Relaxed structures from a DFT study of F on As's site in GaAs (F-43m)

They can include metastable forms and reference structures, such as a clean host or a free molecule. Learned potentials proposed many of the starting structures, and made any amorphous part.

A periodic cell (As127FGa128, charge +2), relaxed in HSE06:
256
Lattice="-11.367 11.367 11.367 11.367 -11.367 11.367 11.367 11.367 -11.367" pbc="T T T"
Ga 11.363 11.36 -11.352
As 12.788 9.943 -9.942
Ga 11.365 8.524 -8.521
Ga 8.529 11.369 -8.521
As 12.787 7.104 -7.104
As 9.945 9.945 -7.103
As 7.108 12.787 -7.101
Ga 5.688 5.698 -5.675
Ga 11.368 5.688 -5.68
Ga 8.525 8.529 -5.678
Ga 5.688 11.372 -5.676
Ga 5.686 17.037 -5.682
As 4.262 7.114 -4.263
As 9.943 7.106 -4.259
As 12.786 9.943 -4.267
As 7.108 9.951 -4.256
As 4.266 18.463 -4.259
As 4.278 12.791 -4.247
Ga 14.214 5.673 -2.853
Ga 2.85 5.698 -2.837
Ga 8.521 5.686 -2.84
Ga 5.688 8.533 -2.837
Ga 11.367 8.53 -2.842
Ga 2.848 11.372 -2.837
Ga 8.529 11.373 -2.835
Ga 5.705 14.208 -2.819
Ga 2.843 17.037 -2.839
As 1.419 1.421 -1.403
As 18.46 1.428 -1.41
As 4.255 4.263 -1.429
As 9.939 4.259 -1.427
As 15.628 4.257 -1.424
As 7.106 7.108 -1.419
As 12.779 7.087 -1.434
As 4.269 9.951 -1.416
As 9.951 9.954 -1.41
As 1.423 12.787 -1.417
As 7.141 12.794 -1.384
As 4.269 15.626 -1.415
As 1.429 18.454 -1.407
Ga 5.679 0.006 -0.007
Ga 11.359 0.005 -0.005
Ga 17.043 -0.004 0.007
Ga 8.502 2.841 -0.022
Ga 14.209 2.833 -0.006
Ga 2.847 2.85 0.011
Ga 0.007 5.687 0.002
Ga 5.685 5.686 -0.003
Ga 11.365 5.67 -0.003
Ga 17.061 5.667 -0.011
Ga 2.847 8.529 0.001
Ga 8.527 8.53 0.002
Ga 14.231 8.479 -0.037
Ga 0.004 11.369 0.004
Ga 5.69 11.373 0.004
Ga 2.841 14.208 0.002
Ga -0.006 17.04 0.011
As 7.099 -1.416 1.414
As 12.784 -1.41 1.418
As 18.476 -1.414 1.422
As -1.418 1.422 1.425
As 4.262 1.42 1.421
As 9.93 1.424 1.405
As 15.628 1.421 1.422
As 12.784 4.249 1.414
As 1.423 4.267 1.423
As 7.097 4.259 1.414
As 18.474 4.257 1.422
As -1.417 7.103 1.421
As 4.266 7.106 1.418
As 9.942 7.096 1.417
As 15.634 7.083 1.415
As 1.422 9.945 1.421
As 12.756 9.902 1.39
As 7.115 9.954 1.426
As -1.418 12.789 1.424
As 4.262 12.787 1.421
As 1.422 15.627 1.425
As -1.421 18.469 1.425
Ga 5.682 -2.838 2.836
Ga 11.363 -2.825 2.838
Ga 17.057 -2.824 2.848
Ga 2.842 0 2.843
Ga 8.519 0.005 2.834
Ga 14.207 0.003 2.843
Ga 0.005 2.843 2.844
Ga 5.681 2.842 2.842
Ga 11.36 2.832 2.835
Ga 17.056 2.833 2.841
Ga 14.22 5.649 2.83
Ga -2.831 5.673 2.836
Ga 2.844 5.688 2.843
Ga 8.522 5.67 2.84
Ga 0.004 8.524 2.841
Ga 5.683 8.53 2.842
Ga -2.827 11.36 2.838
Ga 2.84 11.367 2.841
Ga 8.512 11.394 2.846
Ga 0.001 14.21 2.847
Ga 5.672 14.217 2.836
Ga -2.84 17.053 2.849
Ga 2.839 17.055 2.839
Ga 11.381 8.464 2.856
As 9.914 9.902 4.231
As 7.105 -4.257 4.263
As 18.469 -4.257 4.262
As 12.787 -4.242 4.263
As 4.262 -1.422 4.261
As 9.942 -1.41 4.259
As 15.632 -1.411 4.266
As 1.42 1.419 4.263
As 7.1 1.42 4.26
As 12.787 1.422 4.263
As 9.939 4.249 4.259
As 15.636 4.25 4.266
As -1.417 4.26 4.264
As 4.258 4.26 4.261
As -4.25 7.087 4.271
As 1.42 7.104 4.263
As 7.09 7.087 4.254
As 12.787 7.054 4.263
As -1.417 9.943 4.264
As 4.258 9.943 4.261
As -4.245 12.788 4.261
As 1.42 12.786 4.263
As 7.086 12.788 4.264
As -1.419 15.634 4.265
As 4.259 15.634 4.26
Ga 11.35 -5.619 5.7
Ga 2.842 -2.843 5.679
Ga 8.517 -2.824 5.678
Ga 14.212 -2.825 5.687
Ga -0.001 0 5.682
Ga 5.679 0.002 5.679
Ga 11.367 0.003 5.683
Ga -2.84 2.842 5.683
Ga 2.836 2.843 5.682
Ga 8.518 2.833 5.684
Ga 14.215 2.832 5.69
Ga 11.355 5.649 5.695
Ga -0.004 5.688 5.682
Ga 5.672 5.673 5.689
Ga -2.842 8.53 5.683
Ga 2.837 8.524 5.684
Ga 8.487 8.479 5.706
Ga 14.194 8.464 5.669
Ga -5.672 11.394 5.68
Ga 0.001 11.367 5.684
Ga 5.668 11.36 5.687
Ga -2.831 14.217 5.689
Ga 2.839 14.21 5.678
Ga 8.488 14.214 5.671
Ga 11.066 11.068 5.984
As 7.1 -7.098 7.108
As 12.74 -7.071 7.111
As 4.262 -4.264 7.1
As 9.931 -4.228 7.119
As 7.099 -1.413 7.103
As 12.791 -1.411 7.107
As -1.421 1.42 7.104
As 4.259 1.422 7.1
As 9.947 1.421 7.103
As 12.79 4.25 7.111
As -4.257 4.259 7.111
As 1.418 4.267 7.102
As 7.1 4.257 7.104
As -1.425 7.106 7.107
As 4.258 7.102 7.104
As 9.94 7.083 7.11
As 1.419 9.945 7.104
As 7.093 9.939 7.107
As 12.819 9.902 7.135
As -4.274 9.954 7.099
As -1.421 12.787 7.104
As 4.258 12.789 7.101
As -4.271 15.63 7.097
As 1.419 15.627 7.1
Ga 8.527 -5.678 8.523
Ga 5.69 -2.85 8.514
Ga 11.372 -2.824 8.532
Ga 2.845 -0.007 8.51
Ga 8.531 -0.004 8.519
Ga 5.678 2.839 8.52
Ga 11.366 2.833 8.532
Ga -0.006 2.85 8.514
Ga -2.844 5.686 8.529
Ga 2.834 5.686 8.523
Ga 8.514 5.667 8.536
Ga -5.686 8.53 8.523
Ga -0.006 8.529 8.525
Ga 5.672 8.516 8.533
Ga -8.53 11.394 8.537
Ga -2.849 11.373 8.521
Ga 2.837 11.369 8.521
Ga -5.733 14.216 8.476
Ga 0 14.208 8.523
Ga 5.678 14.206 8.52
Ga 11.379 -8.52 8.562
Ga 11.344 8.479 8.563
Ga 8.488 11.344 8.562
As 9.942 -7.098 9.95
As 7.105 -4.265 9.945
As 12.787 -4.257 9.945
As 4.264 -1.428 9.936
As 1.422 1.421 9.928
As 7.114 1.428 9.936
As 4.266 4.269 9.942
As 9.946 4.257 9.95
As -4.265 7.108 9.944
As 1.421 7.11 9.948
As 7.103 7.102 9.947
As -7.11 9.954 9.935
As -1.428 9.951 9.941
As 4.261 9.954 9.941
As -4.301 12.794 9.909
As 1.417 12.787 9.942
As 9.947 -1.413 9.951
As -1.414 4.263 9.954
As 9.943 9.939 9.957
Ga 5.719 -0.023 11.331
Ga 2.829 2.847 11.33
Ga 8.53 -8.528 11.372
Ga 8.536 -2.851 11.359
Ga 0.003 0.027 11.355
Ga -2.793 2.849 11.416
Ga 8.53 2.839 11.372
Ga -5.681 5.686 11.365
Ga -0.009 5.698 11.362
Ga 5.681 5.689 11.369
Ga -8.526 8.53 11.367
Ga -2.847 8.533 11.362
Ga 2.835 8.543 11.36
Ga 8.517 8.516 11.378
As 7.114 -1.428 12.785
As 4.298 1.456 12.752
As -4.255 4.263 12.795
As 1.467 4.296 12.781
As 7.107 4.269 12.784
As -7.102 7.106 12.784
As -1.421 7.114 12.788
As 4.277 7.139 12.773
As -1.323 1.432 12.886
Ga 3.141 -0.299 13.909
Ga 5.72 -2.888 14.186
Ga 5.72 2.847 14.221
Ga -2.847 5.698 14.2
Ga 2.858 5.748 14.192
Ga 0.056 2.989 14.266
F 1.42 2.251 15.629
As 4.269 4.296 15.583
As 4.293 -1.465 15.661
As -1.429 4.296 15.677
Ga 2.784 2.988 16.993
Ga -5.686 5.686 17.043
As 4.164 1.432 18.373
As -1.457 1.456 18.507

A periodic cell (As127FGa128), relaxed in r2SCAN:
256
Lattice="-11.3358 11.3358 11.3358 11.3358 -11.3358 11.3358 11.3358 11.3358 -11.3358" pbc="T T T"
Ga 8.52 11.345 -8.506
As 12.753 7.085 -7.084
As 9.922 9.919 -7.084
As 7.098 12.752 -7.083
Ga 11.331 5.673 -5.665
Ga 8.5 8.506 -5.664
Ga 5.679 11.343 -5.658
Ga 5.683 16.972 -5.659
As 9.913 7.089 -4.243
As 7.096 9.929 -4.238
As 12.753 9.914 -4.243
As 4.28 12.758 -4.222
As 4.27 18.376 -4.232
Ga 8.483 5.661 -2.843
Ga 14.176 5.653 -2.846
Ga 5.669 8.512 -2.832
Ga 11.333 8.507 -2.818
Ga 2.843 11.343 -2.822
Ga 8.514 11.34 -2.809
Ga 5.716 14.159 -2.785
Ga 2.842 16.972 -2.818
As 4.233 4.25 -1.445
As 9.902 4.235 -1.438
As 15.597 4.238 -1.43
As 7.081 7.086 -1.42
As 12.747 7.058 -1.428
As 4.263 9.929 -1.406
As 9.932 9.934 -1.384
As 1.419 12.752 -1.403
As 4.267 15.571 -1.396
As 1.423 18.393 -1.405
As 7.161 12.766 -1.341
Ga 2.826 2.836 -0.016
Ga 8.454 2.823 -0.048
Ga 14.177 2.824 -0.013
Ga 11.328 5.637 -0.015
Ga 5.658 5.661 -0.019
Ga 17.011 5.651 -0.007
Ga 2.837 8.506 -0.001
Ga 8.502 8.5 0.001
Ga 14.177 8.458 -0.018
Ga -0.005 11.345 0.018
Ga 5.693 11.34 0.013
Ga 2.841 14.162 0.017
Ga -0.006 16.989 0.013
As 7.074 -1.406 1.405
As 12.75 -1.399 1.411
As 18.44 -1.4 1.408
As -1.401 1.42 1.406
As 4.239 1.414 1.404
As 9.89 1.422 1.389
As 15.606 1.414 1.398
As 7.064 4.235 1.401
As 12.752 4.231 1.407
As 1.42 4.256 1.409
As 9.9 7.04 1.399
As 4.259 7.089 1.411
As 15.59 7.056 1.415
As 12.711 9.84 1.384
As 1.417 9.919 1.421
As 7.118 9.934 1.43
As 4.265 12.75 1.429
As -1.428 12.756 1.433
As 1.419 15.581 1.428
As 1.417 21.25 1.41
Ga 5.67 -2.83 2.831
Ga 11.342 -2.815 2.841
Ga 17.02 -2.801 2.832
Ga 2.831 -0.003 2.829
Ga 8.491 0.007 2.825
Ga 14.178 0.008 2.826
Ga 0.011 2.836 2.829
Ga 5.652 2.826 2.828
Ga 11.323 2.822 2.822
Ga 17.017 2.824 2.828
Ga 8.487 5.637 2.826
Ga 14.174 5.636 2.83
Ga -2.821 5.653 2.829
Ga 2.836 5.673 2.83
Ga 11.322 8.425 2.82
Ga -0.003 8.499 2.833
Ga 5.684 8.507 2.832
Ga -2.849 11.336 2.846
Ga 2.839 11.333 2.837
Ga 8.56 11.377 2.82
Ga -0.005 14.171 2.845
Ga 5.685 14.172 2.842
Ga 2.839 17.009 2.832
Ga -0.001 19.835 2.832
As 9.912 -1.399 4.249
As 7.071 1.416 4.25
As 4.241 4.245 4.249
As 7.074 7.058 4.246
As 9.886 9.84 4.21
As 7.11 12.753 4.25
As 4.259 15.592 4.248
As 7.094 -4.241 4.252
As 12.753 -4.233 4.251
As 18.412 -4.241 4.251
As 4.248 -1.417 4.251
As 15.593 -1.399 4.254
As 1.417 1.414 4.251
As 12.753 1.417 4.251
As -1.407 4.245 4.253
As 9.909 4.231 4.25
As 15.597 4.231 4.253
As 12.753 7.043 4.251
As -4.24 7.057 4.257
As 1.417 7.085 4.251
As -1.425 9.914 4.251
As 4.259 9.914 4.251
As 1.417 12.749 4.251
As -1.425 15.592 4.255
Ga 11.363 11.101 5.642
Ga 16.981 -5.657 5.665
Ga 11.296 -5.596 5.708
Ga 2.835 -2.836 5.671
Ga 8.486 -2.801 5.671
Ga 14.164 -2.815 5.662
Ga 0.003 -0.003 5.674
Ga 5.65 0.009 5.673
Ga 11.327 0.008 5.677
Ga -2.818 2.826 5.675
Ga 2.824 2.836 5.673
Ga 8.488 2.824 5.675
Ga 14.182 2.822 5.681
Ga 11.332 5.636 5.672
Ga -0.002 5.673 5.673
Ga 5.656 5.653 5.674
Ga 14.184 8.425 5.682
Ga -2.85 8.507 5.671
Ga 2.837 8.499 5.67
Ga 8.484 8.458 5.675
Ga -0.005 11.333 5.665
Ga 5.683 11.337 5.656
Ga -2.851 14.171 5.66
Ga 2.839 14.171 5.658
As 12.734 -7.045 7.049
As 4.257 -4.255 7.085
As 9.894 -4.189 7.11
As 15.583 -4.228 7.082
As 7.066 -1.4 7.094
As 12.756 -1.399 7.092
As -1.405 1.414 7.099
As 4.235 1.42 7.097
As 9.9 1.414 7.104
As -4.23 4.235 7.102
As 7.072 4.238 7.096
As 12.754 4.231 7.095
As 1.414 4.256 7.094
As -1.425 7.089 7.092
As 4.251 7.081 7.092
As 9.916 7.056 7.088
As 12.795 9.84 7.119
As -4.284 9.934 7.073
As 1.417 9.919 7.082
As 7.097 9.913 7.073
As -1.431 12.75 7.073
As 4.262 12.756 7.07
As -4.28 15.586 7.067
As 1.415 15.581 7.075
Ga 8.566 11.331 8.438
Ga -5.795 14.157 8.376
Ga 8.505 -5.658 8.499
Ga 14.166 -5.657 8.479
Ga 5.665 -2.833 8.508
Ga 11.334 -2.801 8.519
Ga 2.822 0.001 8.517
Ga 8.472 0.006 8.533
Ga 0.008 2.836 8.519
Ga 5.65 2.831 8.522
Ga 11.329 2.824 8.516
Ga -2.824 5.661 8.521
Ga 2.831 5.668 8.518
Ga 8.495 5.651 8.509
Ga -5.668 8.5 8.502
Ga -0.003 8.506 8.504
Ga 5.674 8.503 8.499
Ga 11.329 8.458 8.521
Ga -2.858 11.34 8.49
Ga 2.839 11.345 8.485
Ga -0.007 14.162 8.486
Ga 5.688 14.167 8.485
As -4.327 12.766 9.843
As 9.93 -7.09 9.893
As 7.083 -4.253 9.922
As 12.752 -4.241 9.91
As 4.239 -1.422 9.931
As 9.91 -1.4 9.938
As 1.416 1.417 9.944
As -1.399 4.25 9.948
As 4.24 4.245 9.945
As 9.908 4.238 9.932
As -4.247 7.086 9.923
As 1.418 7.095 9.928
As 7.087 7.083 9.917
As -7.098 9.934 9.886
As -1.429 9.929 9.908
As 4.26 9.936 9.9
As 9.931 9.913 9.908
As 7.132 12.746 9.872
As 1.415 12.752 9.906
As 7.038 1.41 9.966
Ga 8.519 -8.505 11.316
Ga 11.339 -5.668 11.32
Ga 8.496 -2.833 11.339
Ga -5.649 5.661 11.346
Ga 5.665 5.678 11.34
Ga -8.499 8.507 11.32
Ga -2.835 8.512 11.335
Ga 2.836 8.534 11.32
Ga 8.505 8.503 11.33
Ga -11.324 11.337 11.322
Ga -5.68 11.34 11.312
Ga -0.009 11.343 11.325
Ga 5.698 11.342 11.306
Ga -0.014 0.041 11.395
Ga 5.604 -0.005 11.401
Ga 2.808 2.845 11.377
Ga 8.482 2.831 11.354
Ga 0.003 5.679 11.359
Ga -2.707 2.821 11.463
As 7.098 -7.098 12.743
As 9.919 -4.255 12.747
As -7.079 7.089 12.745
As 4.276 7.147 12.728
As 7.073 -1.423 12.765
As -4.222 4.25 12.772
As 7.059 4.245 12.764
As 1.436 4.291 12.789
As -1.413 7.108 12.757
As 9.913 7.081 12.754
As 4.143 1.396 12.861
As -1.195 1.504 12.975
Ga 2.874 5.74 14.13
Ga 5.687 -2.878 14.164
Ga 2.807 -0.235 14.197
Ga 5.628 2.845 14.196
Ga -2.811 5.679 14.174
Ga 8.486 5.668 14.173
Ga 0.423 2.915 14.593
As 4.285 -1.496 15.629
F 1.418 0.229 15.587
As 7.06 1.417 15.589
As -1.381 4.291 15.606
As 4.215 4.291 15.568
Ga 2.412 2.915 16.582
Ga 5.61 0.041 17.018
Ga -2.794 2.845 16.978
Ga -5.652 5.668 17.001
As 4.029 1.504 18.199
As -1.309 1.397 18.313
As -4.225 4.245 18.41
Ga 2.848 0.041 19.78
Ga 0.026 2.845 19.798
As 1.419 1.417 21.23

A periodic cell (As127FGa128), relaxed in HSE06:
256
Lattice="-11.367 11.367 11.367 11.367 -11.367 11.367 11.367 11.367 -11.367" pbc="T T T"
Ga 8.541 11.374 -8.532
As 7.115 7.13 -7.11
As 12.788 7.102 -7.104
As 9.956 9.95 -7.106
As 7.118 12.787 -7.106
Ga 5.702 5.726 -5.677
Ga 11.364 5.684 -5.682
Ga 8.537 8.538 -5.678
Ga 14.211 8.518 -5.679
Ga 5.697 11.375 -5.676
Ga 5.7 17.015 -5.681
As 4.265 7.131 -4.26
As 9.946 7.107 -4.256
As 12.791 9.939 -4.254
As 7.117 9.957 -4.252
As 4.281 12.789 -4.243
As 4.289 18.406 -4.236
Ga 2.848 5.726 -2.823
Ga 8.519 5.68 -2.845
Ga 14.212 5.677 -2.841
Ga 5.69 8.54 -2.835
Ga 11.37 8.524 -2.825
Ga 2.848 11.375 -2.828
Ga 8.542 11.368 -2.821
Ga 5.714 14.2 -2.811
Ga 2.844 17.015 -2.825
As 9.936 4.243 -1.44
As 4.25 4.267 -1.433
As 15.642 4.25 -1.432
As 1.415 7.13 -1.409
As 7.102 7.104 -1.423
As 12.787 7.092 -1.412
As 4.273 9.957 -1.408
As 9.957 9.95 -1.394
As 1.419 12.787 -1.407
As 7.151 12.793 -1.374
As 4.272 15.61 -1.401
Ga 2.829 2.839 -0.015
Ga 8.495 2.833 -0.03
Ga 14.218 2.833 -0.011
Ga 11.365 5.648 -0.017
Ga 5.68 5.68 -0.006
Ga 17.052 5.671 -0.001
Ga 2.847 8.538 0.013
Ga 8.528 8.514 0.004
Ga 14.205 8.511 0.022
Ga -0.007 11.374 0.017
Ga 5.703 11.368 0.018
Ga 2.846 14.198 0.018
Ga 2.838 19.891 -0.016
As 7.091 -1.41 1.411
As 12.789 -1.403 1.411
As -1.409 1.422 1.407
As 4.247 1.416 1.409
As 9.927 1.422 1.402
As 15.658 1.414 1.392
As 7.084 4.243 1.412
As 12.79 4.242 1.414
As 1.421 4.265 1.413
As 9.92 7.039 1.395
As 4.269 7.107 1.421
As 15.626 7.079 1.425
As 1.419 9.95 1.432
As 7.131 9.95 1.432
As -1.435 12.789 1.433
As 4.274 12.783 1.437
As 1.42 15.627 1.425
As 1.417 21.306 1.413
As 12.766 9.901 1.455
Ga 5.671 -2.829 2.837
Ga 11.363 -2.811 2.838
Ga 17.066 -2.811 2.834
Ga 2.831 -0.003 2.837
Ga 8.511 0.008 2.835
Ga 14.221 0.011 2.829
Ga 0.003 2.843 2.837
Ga 5.665 2.831 2.837
Ga 11.358 2.831 2.833
Ga 17.061 2.833 2.833
Ga 8.508 5.648 2.84
Ga 2.843 5.684 2.839
Ga 14.202 5.662 2.848
Ga 11.326 8.449 2.801
Ga -0.005 8.518 2.839
Ga 5.699 8.524 2.845
Ga -0.006 14.21 2.845
Ga 2.844 17.051 2.841
Ga -0.003 19.885 2.837
Ga 2.847 11.363 2.853
Ga 8.566 11.356 2.867
Ga 5.698 14.206 2.854
As 9.979 9.901 4.241
As 7.093 -4.237 4.269
As 12.788 -4.221 4.263
As 4.252 -1.417 4.265
As 9.936 -1.403 4.264
As 15.64 -1.403 4.262
As 1.421 1.422 4.263
As 7.09 1.42 4.265
As 12.788 1.419 4.263
As 9.939 4.242 4.266
As 15.636 4.242 4.26
As -1.417 4.26 4.263
As 4.258 4.26 4.263
As 1.421 7.102 4.263
As 7.112 7.092 4.262
As 12.788 7.085 4.263
As -1.43 9.939 4.26
As 4.271 9.939 4.266
As 1.421 12.789 4.263
As 7.129 12.786 4.265
As -1.429 15.632 4.263
As 4.27 15.632 4.263
Ga 11.352 -5.606 5.699
Ga 8.509 -2.812 5.692
Ga 14.212 -2.811 5.688
Ga 0.01 -0.003 5.689
Ga 5.667 0.007 5.691
Ga 11.354 0.011 5.696
Ga -2.824 2.831 5.689
Ga 2.838 2.843 5.689
Ga 8.514 2.833 5.693
Ga 14.217 2.831 5.692
Ga -0.002 5.684 5.686
Ga 5.684 5.677 5.687
Ga 11.373 5.662 5.678
Ga 14.249 8.449 5.725
Ga -2.858 8.524 5.681
Ga 2.846 8.518 5.686
Ga 8.547 8.511 5.68
Ga -0.005 11.363 5.673
Ga 5.7 11.363 5.676
Ga -2.857 14.206 5.672
Ga 2.847 14.21 5.681
As 12.744 -7.026 7.139
As 4.271 -4.269 7.111
As 9.926 -4.219 7.124
As 7.083 -1.407 7.121
As 12.786 -1.403 7.115
As -1.405 1.416 7.116
As 4.25 1.422 7.119
As 9.917 1.414 7.133
As -4.243 4.243 7.114
As 12.785 4.242 7.111
As 1.42 4.265 7.112
As 7.093 4.25 7.117
As -1.428 7.107 7.104
As 4.268 7.098 7.113
As 9.949 7.079 7.101
As 7.133 9.945 7.086
As 12.809 9.901 7.071
As -4.289 9.95 7.094
As 1.423 9.95 7.094
As -1.433 12.783 7.089
As 4.276 12.789 7.093
As -4.275 15.634 7.092
As 1.421 15.627 7.101
Ga 8.653 11.378 8.398
Ga 8.525 -5.684 8.525
Ga 5.673 -2.837 8.545
Ga 11.359 -2.811 8.541
Ga 2.833 -0.004 8.543
Ga 0.012 2.839 8.54
Ga 11.357 2.833 8.537
Ga -2.839 5.68 8.532
Ga 2.844 5.676 8.542
Ga 8.524 5.671 8.527
Ga -5.687 8.514 8.522
Ga -0.006 8.538 8.513
Ga 5.702 8.53 8.516
Ga 11.37 8.511 8.503
Ga -2.862 11.368 8.508
Ga 2.849 11.373 8.509
Ga -5.748 14.212 8.461
Ga -0.005 14.198 8.507
Ga 5.708 14.203 8.513
Ga 8.476 0.009 8.574
Ga 5.671 2.836 8.551
As 9.959 -7.122 9.912
As 7.101 -4.266 9.95
As -4.26 7.104 9.949
As 1.427 7.13 9.935
As 7.107 7.101 9.943
As 12.788 7.092 9.938
As 9.964 9.945 9.918
As -7.115 9.95 9.92
As -1.432 9.957 9.933
As 4.279 9.96 9.925
As -4.31 12.793 9.899
As 1.422 12.787 9.933
As 7.181 12.772 9.87
As 4.244 -1.422 9.975
As 9.929 -1.407 9.968
As 1.422 1.419 9.972
As 7.027 1.405 10.023
As 4.249 4.245 9.98
As -1.409 4.267 9.958
As 9.933 4.25 9.957
Ga 8.537 -8.531 11.342
Ga -0.006 5.726 11.349
Ga 8.535 8.53 11.348
Ga -5.701 11.368 11.347
Ga 5.732 11.376 11.318
Ga 11.364 -5.691 11.351
Ga 8.506 -2.837 11.377
Ga 0.025 -0.011 11.408
Ga -2.778 2.845 11.432
Ga 2.857 2.797 11.427
Ga 8.5 2.836 11.379
Ga -5.677 5.68 11.371
Ga 5.683 5.683 11.368
Ga 11.363 5.677 11.366
Ga -2.849 8.54 11.36
Ga 2.85 8.555 11.351
Ga -0.007 11.375 11.353
Ga 5.555 0.012 11.495
As 7.115 -7.117 12.776
As 9.94 -4.269 12.78
As 7.075 -1.422 12.806
As 7.07 4.245 12.801
As -4.251 4.267 12.8
As 1.464 4.341 12.754
As -7.105 7.107 12.782
As -1.423 7.131 12.786
As 4.282 7.148 12.769
As 9.938 7.098 12.782
As 7.125 9.96 12.771
As -1.312 1.443 12.897
As 4.039 1.328 13.012
Ga 8.524 -5.69 14.206
Ga 5.661 -2.856 14.212
Ga 8.508 -0.004 14.217
Ga 5.623 2.797 14.194
Ga 0.028 3.08 14.237
Ga -2.86 5.726 14.203
Ga 8.509 5.676 14.206
Ga 2.857 5.761 14.194
Ga 2.418 -0.098 14.632
As 7.096 -4.275 15.63
As 7.079 1.419 15.628
F 1.421 2.606 15.63
As 4.296 4.341 15.586
As 4.229 -1.466 15.651
As -1.455 4.341 15.673
Ga 0.423 -0.098 16.627
Ga 5.642 -0.011 17.026
Ga 2.813 3.08 17.023
Ga -2.782 2.797 17.066
Ga -5.667 5.676 17.053
As -1.197 1.328 18.248
As 4.153 1.443 18.363
As -4.229 4.245 18.458
Ga -0.016 2.797 19.833
Ga 2.816 -0.011 19.852
As 1.419 1.419 21.288
Ga 0.008 -0.004 22.717
